Relaxed crystal structures

YInO3 (I212121), relaxed in HSE06:
{"group": "I2_12_12_1", "cell": {"a": 10.367, "b": 10.371, "c": 10.383}, "sites": [["In", "8d", 0.246, 0.2477, 0.2489], ["In", "4a", 0.9672, 0, 0.25], ["Y", "4a", 0.4623, 0, 0.25], ["In", "4b", 0.25, 0.9668, 0], ["Y", "4b", 0.25, 0.467, 0], ["Y", "4c", 0, 0.25, 0.9688], ["Y", "4c", 0, 0.25, 0.4644], ["O", "8d", 0.3832, 0.1562, 0.3803], ["O", "8d", 0.3805, 0.3875, 0.1543], ["O", "8d", 0.1545, 0.3789, 0.386], ["O", "8d", 0.6078, 0.8484, 0.6247], ["O", "8d", 0.6193, 0.6037, 0.8466], ["O", "8d", 0.8417, 0.6189, 0.6074]]}
